Relaxed structures: NaNbO3/CaZr0.5Ge0.5O3 on KSbO3(001)

Each layer is strained to the substrate's lattice, and an alloy is one ordered cell. In a superlattice, the layers' middles were held while the interfaces relaxed.

Bulk NaNbO3, strained in its (001) plane, started from a⁻a⁻c⁻ tilts (NaNbO3), relaxed in r2SCAN:
{"group": "Imma", "cell": {"a": 5.606, "b": 7.722, "c": 5.606}, "sites": [["Na", "4e", 0, 0.25, 0.5088], ["Nb", "4a", 0, 0, 0], ["O", "4e", 0, 0.25, 0.0739], ["O", "8g", 0.25, 0.0377, 0.75]]}

A superlattice of the two layers (11 Ca, 5 Ge, 13 Na, 13 Nb, 72 O and 6 Zr atoms), relaxed in r2SCAN:
120
Lattice="5.606 0 0 0 5.606 0 -0.0245 0 46.1017" pbc="T T T"
O 3.957 1.272 0.393
O 4.404 3.979 0.405
O 2.286 2.974 1.87
Ca 2.864 5.388 1.926
O 0.493 0.15 2.015
Ca 5.555 2.554 1.957
O 4.07 1.164 3.49
O 4.475 4.065 3.485
Ge 0.007 0.006 3.822
Zr 2.802 2.815 3.851
O 1.13 1.562 4.177
O 1.54 4.477 4.178
O 5.122 5.485 5.624
Ca 0.043 3.032 5.725
Ca 2.752 0.229 5.759
O 3.277 2.678 5.843
O 1.252 1.661 7.304
O 1.669 4.359 7.295
Zr 5.597 0 7.632
Ge 2.794 2.803 7.632
O 3.919 1.247 7.969
O 4.336 3.945 7.96
O 2.321 2.931 9.438
Ca 2.838 5.383 9.525
O 0.46 0.128 9.642
Ca 5.549 2.58 9.555
O 4.051 1.142 11.12
O 4.468 4.05 11.111
Ge 5.593 0 11.448
Zr 2.79 2.803 11.448
O 1.112 1.556 11.785
O 1.528 4.464 11.776
Ca 0.03 3.026 13.341
O 5.12 5.478 13.254
Ca 2.741 0.223 13.371
O 3.258 2.675 13.458
O 1.244 1.659 14.934
O 1.656 4.354 14.928
Zr 5.587 0.004 15.271
Ge 2.782 2.802 15.264
O 3.907 1.247 15.602
O 4.318 3.947 15.603
O 2.312 2.922 17.073
Ca 5.514 2.597 17.216
Ca 2.83 5.381 17.174
O 0.441 0.117 17.278
O 4.052 1.167 18.741
O 4.41 4.082 18.809
Ge 5.571 0.019 19.092
Zr 2.729 2.779 19.078
O 1.042 1.578 19.404
O 1.435 4.417 19.406
Na 2.695 0.192 20.92
Ca 5.58 3.112 20.912
O 5.151 5.517 20.998
O 3.241 2.644 21.092
O 1.085 1.635 22.616
O 1.536 4.357 22.604
Nb 5.496 0.195 22.897
Nb 2.783 2.975 22.942
O 4.357 3.998 23.186
O 3.948 1.187 23.254
O 0.357 0.035 24.842
Na 0.03 2.844 24.892
O 2.359 2.857 24.864
Na 2.811 5.563 24.923
O 4.025 1.275 26.509
O 4.302 4.077 26.497
Nb 0.14 0.043 26.804
Nb 2.947 2.803 26.758
O 1.215 1.564 27.063
O 1.509 4.37 27.063
O 3.167 2.769 28.714
Na 0.066 2.922 28.743
O 5.178 5.554 28.712
Na 2.801 0.07 28.753
O 1.3 1.477 30.364
O 1.454 4.28 30.364
Nb 5.582 0 30.647
Nb 2.779 2.803 30.647
O 4.103 1.326 30.93
O 4.257 4.129 30.93
O 0.379 0.033 32.579
Na 5.537 2.739 32.579
O 2.375 2.836 32.579
Na 2.823 5.542 32.579
O 4.103 1.326 34.228
O 4.257 4.129 34.228
Nb 5.582 0 34.511
Nb 2.779 2.803 34.511
O 1.3 1.477 34.794
O 1.454 4.28 34.794
Na 2.734 0.064 36.443
O 3.182 2.77 36.443
Na 0.02 2.867 36.443
O 5.178 5.573 36.443
O 1.241 1.549 38.069
O 1.536 4.347 38.076
Nb 2.608 2.808 38.32
Nb 5.411 5.567 38.408
O 4.031 1.235 38.648
O 4.345 4.04 38.649
O 0.401 0.076 40.271
Na 5.419 2.608 40.268
O 2.394 2.85 40.282
Na 2.691 5.513 40.261
O 4.012 1.206 41.896
O 4.358 4.003 41.896
Nb 2.595 2.811 42.22
Nb 5.387 5.557 42.169
O 1.224 1.555 42.488
O 1.555 4.35 42.487
Na 5.521 2.87 44.042
Na 2.713 0.152 44.056
O 3.211 2.698 44.126
O 5.157 5.51 44.08
O 1.136 1.764 45.821
O 1.761 4.523 45.823
Nb 2.747 2.798 46.021
Zr -0.002 5.566 46.08
